Relaxed structures from a DFT study of interstitial H in amorphous In-Zn oxide (In:Zn = 5:1)

They can include metastable forms and reference structures, such as a clean host or a free molecule. Learned potentials proposed many of the starting structures, and made any amorphous part.

A periodic cell (HIn60O102Zn12, charge +1), relaxed in r2SCAN:
175
Lattice="13.2563 0 0 0 13.2563 0 0 0 13.2563" pbc="T T T"
O 3.155 12.322 0.002
O 2.29 1.961 0.072
In 11.844 6.126 0.132
In 1.525 8.303 0.165
O 9.966 1.628 0.279
Zn 6.112 3.173 0.331
In 0.876 3.52 0.675
O 10.735 11.999 0.667
O 7.353 7.298 0.855
O 11.362 8.191 0.868
O 3.105 9.686 0.941
In 11.84 0.663 0.961
In 3.973 0.804 1.019
In 4.025 5.345 0.999
O 9.859 5.967 1.016
O 0.222 9.842 1.035
Zn 9.334 8.175 1.139
O 0.637 13.037 1.164
O 7.736 3.688 1.302
O 2.767 7.007 1.252
In 1.746 11.267 1.365
In 6.37 11.153 1.519
O 13.003 2.248 1.882
O 2.342 4.284 1.882
O 12.933 5.141 1.93
O 4.921 3.504 1.981
In 9.236 2.315 2.161
O 5.253 12.836 2.357
Zn 1.396 5.974 2.557
In 3.647 8.51 2.564
O 4.858 6.567 2.738
O 5.712 9.383 2.734
O 7.939 11.776 2.71
O 10.537 0.692 2.762
O 3.006 1.252 2.829
In 12.338 8.617 2.77
In 10.053 11.778 2.759
In 6.788 7.317 2.895
O 0.937 7.799 2.972
O 8.77 7.912 3.027
In 0.892 0.768 3.054
In 9.68 5.862 3.114
O 10.696 9.849 3.051
In 6.649 3.796 3.206
O 10.257 3.825 3.24
In 12.312 3.681 3.332
O 2.516 11.164 3.31
O 7.552 1.904 3.371
In 3.353 3.353 3.481
O 12.778 12.407 3.569
O 7.666 5.518 3.703
In 6.929 13.246 3.794
O 11.235 7.095 4.034
In 3.772 12.786 4.093
O 2.464 5.328 4.258
O 12.902 1.892 4.472
O 5.079 4.156 4.638
O 3.228 8.354 4.603
In 9.727 8.832 4.656
In 0.858 11.255 4.682
In 11.414 0.356 4.759
In 4.165 6.435 4.776
In 6.08 9.761 4.773
O 10.125 12.041 4.834
Zn 1.333 8.031 4.882
O 13.062 9.375 4.897
O 5.458 11.701 4.926
O 1.852 13.166 4.903
O 2.238 2.758 5.208
O 12.682 4.593 5.219
O 5.888 7.748 5.279
O 8.02 9.866 5.352
O 4.772 0.91 5.49
O 7.756 0.039 5.699
In 1.44 4.634 5.961
In 11.844 6.493 5.983
In 0.816 1.229 6.137
O 10.518 1.757 6.136
O 7.993 3.667 6.143
O 9.553 7.129 6.107
O 0.937 6.672 6.329
Zn 11.653 3.355 6.445
In 6.059 4.429 6.417
In 8.943 11.463 6.408
O 10.321 9.733 6.617
O 12.607 12.966 6.611
In 8.469 1.751 6.699
In 3.596 2.145 6.69
O 1.211 10.764 6.7
O 4.339 5.929 6.841
In 5.868 12.846 6.793
In 12.425 9.764 6.921
In 8.98 5.314 6.968
O 10.989 4.938 7.322
In 5.647 7.532 7.411
O 12.966 2.42 7.503
O 7.034 5.9 7.499
O 12.118 7.807 7.617
O 5.004 3.239 7.719
O 2.241 3.806 7.746
O 2.269 0.925 7.752
In 9.152 8.325 7.818
O 7.252 11.553 7.755
In 2.844 10.332 7.877
O 4.436 11.789 7.94
In 11.312 0.787 8.008
O 6.895 1.072 8.038
O 9.959 12.225 8.195
Zn 0.486 12.269 8.181
In 0.731 7.098 8.395
O 7.118 8.59 8.412
O 4.38 8.95 8.378
O 9.452 1.554 8.639
In 3.752 4.907 8.68
O 12.535 10.747 8.78
O 9.283 6.338 8.934
O 1.637 8.858 8.984
In 1.125 2.127 9.075
In 6.121 10.381 9.121
O 1.923 11.574 9.345
In 8.216 12.979 9.28
O 12.884 0.488 9.381
In 5.979 2.391 9.432
O 7.5 3.833 9.574
In 11.093 5.423 9.609
O 13.096 5.696 9.56
O 5.204 6.263 9.64
O 9.554 9.181 9.621
In 7.313 5.948 9.698
O 2.439 6.287 9.671
In 10.687 10.848 9.746
In 3.657 12.701 9.762
O 11.079 3.389 10.119
In 3.423 8.097 10.136
O 5.324 0.588 10.242
O 4.491 3.647 10.312
In 9.122 2.753 10.358
O 7.545 11.311 10.414
In 0.611 10.191 10.48
O 4.554 10.877 10.529
O 2.437 0.922 10.669
O 1.211 3.312 10.73
O 10.351 12.503 10.995
Zn 12.193 13.053 11.049
O 8.072 1.017 11.062
In 1.119 5.413 11.232
O 11.819 9.622 11.223
In 9.746 8.054 11.311
Zn 12.422 2.906 11.366
Zn 4.717 5.485 11.397
O 10.818 6.359 11.503
O 7.805 6.916 11.499
In 3.198 2.724 11.61
O 2.181 9.268 11.615
O 0.212 11.776 11.841
Zn 6.303 0.319 11.873
O 4.596 7.983 11.854
O 8.877 3.866 12.125
Zn 7.743 10.597 12.145
O 12.679 1.234 12.312
O 3.015 4.851 12.325
In 1.401 0.185 12.395
In 4.081 10.147 12.385
O 0.387 6.913 12.504
O 12.859 4.36 12.554
Zn 6.351 7.926 12.601
In 9.217 13.173 12.614
O 5.177 1.704 12.834
H 9.271 3.269 12.788
O 9.241 9.478 12.811
O 5.799 5.066 12.961
O 6.109 9.951 13.101
O 7.323 12.42 13.124
In 8.046 5.47 13.235
In 11.631 10.173 13.197

A periodic cell (HIn60O102Zn12, charge +1), relaxed in HSE06:
175
Lattice="13.2563 0 0 0 13.2563 0 0 0 13.2563" pbc="T T T"
O 3.138 12.352 0.034
O 2.288 1.988 0.06
In 11.853 6.138 0.128
In 1.525 8.313 0.177
O 9.959 1.598 0.293
Zn 6.099 3.182 0.356
In 0.867 3.529 0.697
O 10.756 11.968 0.688
O 7.353 7.261 0.839
O 11.371 8.207 0.887
O 3.118 9.695 0.943
In 11.845 0.654 0.973
In 3.972 0.801 1.025
In 4.011 5.348 0.993
O 9.867 5.976 1.002
O 0.242 9.851 1.023
Zn 9.338 8.16 1.119
O 0.632 13.043 1.18
O 7.743 3.694 1.311
O 2.782 7.022 1.252
In 1.752 11.277 1.362
In 6.387 11.166 1.517
O 13.009 2.245 1.89
O 2.346 4.292 1.88
O 12.931 5.12 1.934
O 4.925 3.554 2
In 9.238 2.305 2.16
O 5.271 12.834 2.368
In 3.698 8.506 2.537
Zn 1.394 5.975 2.557
O 4.875 6.587 2.746
O 5.742 9.383 2.735
O 7.95 11.795 2.696
O 10.544 0.684 2.757
O 3.017 1.268 2.824
In 12.314 8.622 2.793
In 10.059 11.773 2.774
In 6.803 7.313 2.865
O 0.879 7.776 2.969
O 8.772 7.91 3.011
In 0.9 0.769 3.06
In 9.682 5.856 3.092
O 10.698 9.854 3.105
In 6.659 3.803 3.209
O 10.262 3.826 3.209
O 7.548 1.906 3.347
In 12.307 3.674 3.333
O 2.503 11.22 3.304
In 3.366 3.376 3.481
O 12.789 12.423 3.595
O 7.678 5.523 3.68
In 6.945 13.248 3.788
O 11.205 7.083 4.056
In 3.776 12.806 4.095
O 2.497 5.34 4.257
O 12.897 1.897 4.467
O 3.218 8.355 4.545
O 5.108 4.152 4.645
In 9.701 8.813 4.665
In 0.874 11.283 4.695
In 11.416 0.365 4.755
In 4.174 6.468 4.781
In 6.088 9.776 4.766
O 10.102 12.082 4.836
Zn 1.33 8.038 4.862
O 13.083 9.407 4.902
O 5.45 11.702 4.93
O 1.856 13.198 4.901
O 2.241 2.777 5.189
O 12.687 4.593 5.214
O 5.856 7.795 5.32
O 8.024 9.891 5.318
O 4.741 0.895 5.526
O 7.736 0.064 5.695
In 1.448 4.649 5.936
In 11.847 6.483 5.98
In 0.801 1.245 6.127
O 10.511 1.752 6.139
O 9.522 7.143 6.132
O 7.992 3.67 6.192
O 0.949 6.67 6.326
In 6.055 4.43 6.428
In 8.944 11.465 6.402
Zn 11.649 3.358 6.455
O 10.308 9.733 6.613
O 12.607 12.975 6.601
In 8.468 1.749 6.713
In 3.571 2.159 6.681
O 1.241 10.773 6.699
O 4.354 5.94 6.837
In 5.864 12.847 6.792
In 12.414 9.772 6.902
In 8.976 5.329 6.976
O 10.98 4.955 7.309
In 5.65 7.539 7.43
O 12.955 2.414 7.502
O 7.028 5.899 7.508
O 12.14 7.815 7.57
O 2.24 0.954 7.733
O 4.991 3.235 7.707
O 2.24 3.829 7.711
O 7.253 11.559 7.732
In 9.134 8.337 7.822
In 2.852 10.34 7.894
In 11.303 0.759 7.992
O 6.896 1.059 8.049
O 4.458 11.783 7.976
O 9.955 12.207 8.207
Zn 0.492 12.261 8.172
In 0.728 7.115 8.38
O 7.115 8.623 8.395
O 4.374 8.949 8.402
O 9.46 1.542 8.636
In 3.737 4.911 8.66
O 12.542 10.737 8.758
O 9.267 6.311 8.951
O 1.641 8.858 8.988
In 1.095 2.105 9.065
In 6.105 10.403 9.106
O 1.942 11.579 9.344
In 8.215 12.959 9.27
O 12.866 0.483 9.365
In 5.941 2.373 9.413
O 7.467 3.788 9.599
In 11.087 5.428 9.623
O 13.073 5.759 9.576
O 5.204 6.219 9.64
O 9.627 9.136 9.615
In 7.298 5.886 9.692
O 2.432 6.285 9.662
In 10.714 10.827 9.754
In 3.67 12.691 9.808
O 11.043 3.412 10.149
In 3.402 8.085 10.136
O 5.323 0.596 10.266
O 4.445 3.62 10.291
In 9.106 2.73 10.35
O 7.559 11.279 10.38
In 0.638 10.212 10.484
O 4.575 10.899 10.566
O 2.43 0.921 10.671
O 1.174 3.322 10.685
O 10.388 12.454 11.022
O 8.115 0.976 11.056
Zn 12.22 13.044 11.054
In 1.099 5.425 11.225
O 11.89 9.677 11.228
In 9.664 7.999 11.292
Zn 12.399 2.913 11.387
Zn 4.702 5.423 11.38
O 10.819 6.373 11.511
O 7.782 6.857 11.485
In 3.121 2.747 11.577
O 2.186 9.253 11.62
O 4.609 8.005 11.821
O 0.281 11.809 11.824
Zn 6.336 0.34 11.89
O 8.846 3.83 12.128
Zn 7.726 10.59 12.13
O 12.667 1.234 12.324
O 2.987 4.853 12.311
In 1.408 0.208 12.42
In 4.096 10.102 12.383
O 0.403 6.904 12.537
O 12.878 4.368 12.56
Zn 6.346 7.896 12.593
In 9.25 13.147 12.611
H 9.234 3.229 12.785
O 9.222 9.427 12.772
O 5.225 1.666 12.898
O 5.77 5.065 12.965
O 6.109 9.947 13.124
O 7.368 12.391 13.11
In 8.05 5.44 13.242
In 11.648 10.155 13.195

A periodic cell (HIn60O102Zn12, charge +1), relaxed in r2SCAN:
175
Lattice="13.2563 0 0 0 13.2563 0 0 0 13.2563" pbc="T T T"
In 8.021 5.527 0.004
In 11.512 10.117 0.004
O 2.362 2.038 0.106
O 3.202 12.39 0.055
O 10 1.569 0.218
In 11.832 6.112 0.18
In 1.407 8.365 0.293
In 0.881 3.516 0.716
O 3.203 7.191 0.726
O 10.702 11.977 0.685
O 7.308 7.352 0.918
O 11.353 8.146 0.923
In 11.838 0.649 0.951
In 4.034 5.206 1.025
O 9.82 5.952 1.04
O 3.028 9.746 0.979
In 4.134 1.141 1.135
O 0.132 9.928 1.109
O 7.729 3.641 1.15
Zn 9.302 8.148 1.221
O 0.629 13.07 1.173
In 1.715 11.33 1.417
In 6.319 11.174 1.523
O 13.002 2.243 1.912
O 2.294 4.419 1.938
In 9.217 2.304 2.036
O 4.746 3.243 1.969
O 12.844 5.106 2.021
O 5.258 12.911 2.36
O 1.107 7.763 2.641
In 3.637 8.543 2.562
O 5.67 9.389 2.728
O 7.928 11.75 2.692
O 10.541 0.678 2.766
Zn 1.206 5.849 2.82
O 4.705 6.536 2.759
In 12.372 8.594 2.79
In 10.042 11.75 2.785
O 2.941 1.252 2.879
In 6.551 3.688 2.985
In 6.699 7.252 2.951
O 10.663 9.799 3.032
In 0.873 0.746 3.087
In 9.618 5.797 3.15
O 8.723 7.81 3.107
O 7.54 1.868 3.242
O 10.191 3.772 3.209
O 2.546 11.133 3.332
In 12.227 3.604 3.382
In 3.276 3.363 3.559
O 7.554 5.4 3.57
O 12.801 12.361 3.606
In 6.958 13.243 3.787
O 11.247 7.077 4.05
In 3.782 12.793 4.084
O 2.321 5.269 4.404
O 12.909 1.849 4.509
O 5.059 4.17 4.56
O 3.159 8.297 4.585
In 9.746 8.75 4.672
In 0.889 11.189 4.682
In 11.418 0.346 4.77
In 4.089 6.388 4.814
O 13.113 9.252 4.81
In 6.106 9.735 4.772
Zn 1.324 7.926 4.905
O 5.485 11.683 4.888
O 10.179 12 4.867
O 1.868 13.095 4.951
O 12.557 4.565 5.245
O 5.87 7.717 5.22
O 2.254 2.715 5.285
O 8.056 9.855 5.289
O 4.785 0.897 5.482
O 7.809 0.044 5.68
O 8.097 3.641 6.045
In 11.781 6.437 6.051
In 0.881 1.185 6.17
O 10.563 1.696 6.249
In 1.291 4.466 6.152
O 9.592 6.992 6.184
In 6.164 4.45 6.274
O 0.902 6.582 6.378
In 8.939 11.41 6.401
Zn 11.641 3.296 6.561
O 10.337 9.656 6.604
In 3.673 2.166 6.726
O 1.165 10.629 6.68
In 5.887 12.816 6.744
O 12.636 13 6.672
In 8.473 1.763 6.764
O 4.37 5.942 6.843
In 12.427 9.703 6.946
In 8.988 5.171 7.185
O 0.066 2.746 7.333
O 7.071 5.882 7.449
O 11.018 4.869 7.497
In 5.704 7.473 7.467
O 5.131 3.273 7.633
O 12.142 7.772 7.667
O 7.254 11.555 7.74
O 2.375 0.909 7.811
In 9.142 8.245 7.846
O 2.414 3.8 7.854
In 2.831 10.293 7.869
O 4.443 11.727 7.884
O 6.9 1.006 8
In 11.208 0.596 8.06
O 7.13 8.721 8.245
O 9.93 12.114 8.217
Zn 0.46 12.288 8.216
In 0.772 7.073 8.437
O 4.363 8.901 8.401
O 9.446 1.466 8.736
In 3.901 4.944 8.71
O 12.52 10.768 8.788
O 1.603 8.879 9.04
In 1.215 2.203 9.066
O 7.72 3.674 9.061
O 9.246 6.311 9.081
In 6.073 10.388 9.078
O 12.872 0.634 9.332
In 6.036 2.373 9.338
O 1.916 11.594 9.283
In 8.178 12.941 9.288
O 5.375 6.202 9.637
O 9.597 9.13 9.632
In 3.628 12.764 9.635
In 11.108 5.438 9.706
O 13.115 5.724 9.656
O 2.517 6.328 9.714
In 10.698 10.807 9.815
In 7.38 5.605 9.941
O 5.361 0.532 10.151
In 3.376 8.226 10.211
O 4.639 3.628 10.311
O 10.966 3.45 10.352
O 7.505 11.269 10.416
In 9.051 2.751 10.472
In 0.615 10.24 10.514
O 4.448 10.828 10.479
O 2.49 0.968 10.676
O 1.204 3.324 10.765
O 10.405 12.522 10.991
Zn 12.25 13.122 11.041
O 8.038 0.99 11.099
In 1.173 5.43 11.288
In 9.605 8.002 11.324
O 11.878 9.686 11.286
Zn 12.454 2.923 11.404
Zn 4.695 5.699 11.459
O 7.715 7.023 11.537
In 3.28 2.757 11.593
O 10.754 6.353 11.594
O 7.869 4.126 11.653
O 2.172 9.338 11.705
Zn 6.257 0.286 11.842
O 0.327 11.895 11.773
O 4.548 7.744 11.878
Zn 7.677 10.574 12.164
O 12.741 1.263 12.343
O 3.03 4.818 12.315
In 1.487 0.261 12.438
In 3.935 10.479 12.44
O 12.882 4.383 12.608
O 0.411 6.902 12.602
In 9.211 13.118 12.609
O 5.232 1.779 12.723
Zn 6.303 7.993 12.654
O 9.215 9.47 12.846
Zn 6.463 3.249 12.9
O 5.73 5.136 13.047
O 5.958 9.989 13.074
O 7.291 12.389 13.111
H 3.736 7.487 13.163

A periodic cell (HIn60O102Zn12, charge +1), relaxed in HSE06:
175
Lattice="13.2563 0 0 0 13.2563 0 0 0 13.2563" pbc="T T T"
In 8.022 5.513 0.003
O 2.364 2.044 0.102
O 3.183 12.36 0.059
O 10.001 1.538 0.245
In 11.841 6.129 0.162
In 1.409 8.361 0.315
In 0.876 3.52 0.731
O 3.212 7.181 0.736
O 10.719 11.953 0.699
O 7.307 7.326 0.908
O 11.357 8.163 0.93
In 11.848 0.639 0.966
In 4.029 5.194 1.018
O 9.83 5.963 1.014
O 3.027 9.729 1.003
O 0.147 9.93 1.097
In 4.14 1.17 1.15
O 7.741 3.649 1.16
Zn 9.301 8.142 1.196
O 0.633 13.065 1.187
In 1.72 11.325 1.421
In 6.335 11.192 1.517
O 13.015 2.236 1.917
O 2.304 4.411 1.935
In 9.223 2.299 2.038
O 4.757 3.262 1.988
O 12.849 5.079 2.015
O 5.272 12.92 2.361
In 3.706 8.524 2.539
O 1.043 7.745 2.645
O 5.705 9.39 2.726
O 7.932 11.762 2.689
O 10.55 0.668 2.765
Zn 1.205 5.84 2.814
O 4.74 6.539 2.762
In 12.356 8.607 2.801
In 10.043 11.75 2.792
O 2.951 1.267 2.88
In 6.725 7.242 2.938
In 6.569 3.696 2.991
In 0.883 0.746 3.091
In 9.634 5.801 3.115
O 8.733 7.814 3.093
O 10.671 9.812 3.072
O 7.542 1.869 3.225
O 10.204 3.78 3.176
O 2.534 11.192 3.333
In 12.228 3.599 3.377
O 7.585 5.404 3.544
In 3.294 3.384 3.569
O 12.812 12.377 3.632
In 6.972 13.247 3.783
O 11.229 7.075 4.061
In 3.784 12.81 4.087
O 2.35 5.277 4.397
O 12.899 1.855 4.498
O 3.157 8.282 4.523
O 5.092 4.177 4.564
In 9.739 8.746 4.675
In 0.904 11.216 4.696
In 11.418 0.35 4.767
In 4.104 6.404 4.816
O 13.125 9.282 4.81
In 6.125 9.748 4.761
Zn 1.32 7.937 4.877
O 5.483 11.683 4.886
O 10.149 12.038 4.864
O 1.868 13.129 4.951
O 12.562 4.578 5.231
O 5.85 7.755 5.245
O 2.254 2.734 5.273
O 8.064 9.86 5.284
O 4.752 0.878 5.518
O 7.786 0.064 5.679
In 11.78 6.439 6.048
O 8.088 3.639 6.092
In 1.297 4.48 6.132
In 0.855 1.205 6.156
O 9.588 7.021 6.205
O 10.557 1.692 6.254
In 6.151 4.429 6.303
O 0.922 6.581 6.377
In 8.941 11.412 6.396
Zn 11.635 3.306 6.554
O 10.34 9.665 6.599
In 3.633 2.156 6.727
O 1.193 10.624 6.676
In 5.882 12.811 6.744
O 12.633 13.011 6.67
In 8.467 1.757 6.778
O 4.378 5.948 6.842
In 12.434 9.716 6.933
In 8.98 5.205 7.166
O 0.062 2.768 7.315
O 7.06 5.876 7.44
O 11.001 4.888 7.479
In 5.706 7.473 7.47
O 5.099 3.247 7.624
O 12.172 7.784 7.623
O 7.251 11.547 7.717
O 2.315 0.932 7.795
O 2.402 3.818 7.834
In 9.13 8.268 7.846
In 2.835 10.298 7.889
O 4.453 11.726 7.917
In 11.192 0.576 8.047
O 6.895 0.989 8.01
O 9.919 12.106 8.225
Zn 0.469 12.308 8.226
O 7.124 8.719 8.251
In 0.772 7.081 8.427
O 4.361 8.9 8.425
O 9.442 1.456 8.729
In 3.885 4.941 8.701
O 12.53 10.772 8.774
In 1.184 2.216 9.042
O 7.66 3.641 9.096
O 9.229 6.284 9.085
O 1.606 8.876 9.051
In 6.062 10.394 9.065
O 12.846 0.65 9.317
In 5.992 2.352 9.327
O 1.93 11.596 9.285
In 8.168 12.929 9.279
O 5.375 6.156 9.637
O 9.652 9.103 9.624
In 11.097 5.436 9.708
O 13.096 5.763 9.66
O 2.509 6.327 9.714
In 3.646 12.734 9.698
In 10.723 10.795 9.813
In 7.371 5.575 9.947
O 5.365 0.53 10.172
In 3.36 8.216 10.22
O 4.585 3.597 10.291
O 10.931 3.465 10.375
O 7.5 11.251 10.387
In 9.028 2.74 10.457
In 0.635 10.252 10.518
O 4.461 10.834 10.513
O 2.491 0.953 10.689
O 1.178 3.323 10.735
O 10.43 12.484 11.008
Zn 12.267 13.123 11.039
O 8.078 0.963 11.099
In 1.154 5.431 11.28
In 9.567 7.98 11.307
O 11.921 9.723 11.288
Zn 12.427 2.923 11.426
Zn 4.671 5.68 11.453
O 7.703 7 11.53
In 3.224 2.762 11.572
O 10.772 6.383 11.58
O 7.877 4.122 11.664
O 2.176 9.332 11.717
O 0.363 11.915 11.752
Zn 6.29 0.302 11.858
O 4.533 7.725 11.876
Zn 7.661 10.572 12.147
O 3.002 4.81 12.308
O 12.733 1.257 12.358
In 1.491 0.262 12.456
In 3.923 10.469 12.458
O 12.896 4.386 12.611
O 0.429 6.896 12.623
In 9.243 13.103 12.605
Zn 6.29 7.976 12.653
O 5.262 1.758 12.764
O 9.206 9.444 12.813
Zn 6.463 3.252 12.918
O 5.71 5.125 13.045
O 5.945 9.995 13.091
O 7.334 12.367 13.103
H 3.729 7.469 13.166
In 11.531 10.111 13.252

A periodic cell (HIn60O102Zn12, charge -1), relaxed in r2SCAN:
175
Lattice="13.2563 0 0 0 13.2563 0 0 0 13.2563" pbc="T T T"
In 8.009 5.534 0.026
O 3.196 12.279 0.005
O 2.379 1.992 0.079
O 10.018 1.546 0.193
In 11.848 6.118 0.17
In 1.522 8.299 0.164
In 0.884 3.483 0.673
O 10.762 11.939 0.659
In 11.862 0.619 0.921
O 11.33 8.158 0.916
In 3.975 5.263 1.041
O 9.832 5.941 1.028
O 7.308 7.35 0.952
O 3.096 9.634 0.956
O 0.224 9.836 1.032
In 4.174 1.183 1.145
O 7.736 3.644 1.143
Zn 9.284 8.165 1.204
O 0.648 13.009 1.15
O 2.69 6.948 1.269
In 1.773 11.255 1.371
In 6.302 11.127 1.603
O 13.003 2.216 1.871
O 2.302 4.256 1.935
O 12.897 5.108 1.935
In 9.236 2.297 2.01
O 4.779 3.225 1.982
O 5.265 12.928 2.293
Zn 1.353 5.928 2.607
In 3.641 8.427 2.559
O 7.981 11.792 2.61
O 10.547 0.662 2.731
O 4.801 6.476 2.729
In 12.261 8.569 2.841
O 5.633 9.386 2.842
In 10.079 11.745 2.759
O 2.949 1.239 2.864
In 0.877 0.712 3.047
In 6.567 3.701 2.989
In 6.721 7.287 3.038
O 0.835 7.73 2.999
In 9.627 5.78 3.136
O 8.738 7.803 3.087
O 10.607 9.785 3.072
O 7.566 1.872 3.231
O 10.239 3.758 3.158
In 12.284 3.64 3.332
O 2.552 11.144 3.31
In 3.291 3.336 3.572
O 7.595 5.388 3.58
O 12.775 12.345 3.58
In 7.012 13.231 3.764
O 11.165 7.051 4.087
In 3.799 12.82 4.067
O 2.352 5.233 4.368
O 12.905 1.851 4.455
O 5.08 4.156 4.578
O 3.134 8.198 4.559
In 11.409 0.347 4.744
In 9.618 8.757 4.702
In 0.892 11.187 4.666
In 4.105 6.333 4.801
O 5.597 11.846 4.765
O 10.15 12.009 4.848
Zn 1.259 7.888 4.906
O 13.042 9.33 4.921
O 1.854 13.109 4.9
In 5.838 9.734 4.968
O 12.536 4.563 5.223
O 5.917 7.572 5.186
O 2.241 2.709 5.286
O 7.898 9.877 5.251
O 4.731 0.936 5.527
O 7.834 0.084 5.685
In 0.855 1.201 6.122
O 8.088 3.655 6.065
In 1.289 4.472 6.112
In 11.757 6.439 6.052
H 4.393 9.872 6.148
O 10.569 1.698 6.231
O 9.539 6.993 6.211
In 6.149 4.453 6.304
O 0.856 6.556 6.387
In 8.883 11.402 6.36
Zn 11.628 3.306 6.535
O 10.261 9.664 6.595
O 12.627 12.997 6.621
O 1.215 10.738 6.688
In 5.895 12.857 6.724
In 8.493 1.778 6.779
In 3.629 2.173 6.769
O 4.349 5.954 6.877
In 12.39 9.746 6.924
In 8.959 5.181 7.214
O 0.051 2.762 7.308
In 5.7 7.495 7.44
O 10.995 4.874 7.489
O 7.03 5.862 7.534
O 5.122 3.268 7.652
O 12.1 7.801 7.658
In 2.978 10.285 7.712
O 7.253 11.574 7.732
O 2.29 0.887 7.769
O 2.409 3.794 7.847
In 9.153 8.243 7.871
O 4.507 11.809 7.947
In 11.223 0.555 8.03
O 6.921 1.019 8.008
Zn 0.582 12.265 8.119
O 7.148 8.717 8.229
O 9.928 12.099 8.195
In 0.738 7.093 8.423
O 4.439 8.906 8.519
O 9.482 1.465 8.734
In 3.894 4.936 8.732
O 12.527 10.808 8.742
O 1.647 8.87 8.941
In 1.192 2.186 9.041
O 7.724 3.664 9.078
O 9.229 6.299 9.111
In 6.112 10.393 9.088
O 2.008 11.531 9.236
O 12.894 0.611 9.289
In 6.037 2.365 9.349
In 8.195 12.94 9.277
O 13.1 5.691 9.601
O 9.64 9.105 9.645
In 11.094 5.436 9.708
O 5.335 6.195 9.708
O 2.488 6.307 9.711
In 3.681 12.71 9.714
In 10.71 10.806 9.805
In 7.343 5.593 9.961
O 5.401 0.54 10.182
In 3.373 8.186 10.189
O 4.623 3.602 10.305
O 10.96 3.451 10.363
In 0.663 10.248 10.421
O 7.612 11.225 10.396
In 9.051 2.743 10.483
O 4.591 10.904 10.558
O 2.507 0.945 10.657
O 1.21 3.303 10.743
O 10.439 12.524 10.976
Zn 12.289 13.111 10.999
O 8.069 0.977 11.095
O 11.931 9.691 11.232
In 1.147 5.412 11.251
In 9.574 7.985 11.338
Zn 12.454 2.895 11.39
Zn 4.636 5.797 11.526
In 3.275 2.747 11.583
O 10.751 6.351 11.593
O 7.69 7.012 11.558
O 2.188 9.335 11.631
O 7.853 4.13 11.664
O 0.352 11.877 11.716
Zn 6.282 0.285 11.867
O 4.507 7.832 11.921
Zn 7.675 10.576 12.179
O 12.772 1.242 12.321
O 2.998 4.831 12.317
In 1.527 0.203 12.426
In 4.007 10.347 12.435
O 0.364 6.939 12.479
O 12.886 4.373 12.568
In 9.233 13.083 12.595
O 5.242 1.794 12.713
Zn 6.254 7.955 12.714
O 9.229 9.468 12.832
Zn 6.433 3.284 12.909
O 5.69 5.162 13.071
O 6.022 9.961 13.14
O 7.31 12.384 13.098
In 11.61 10.086 13.216
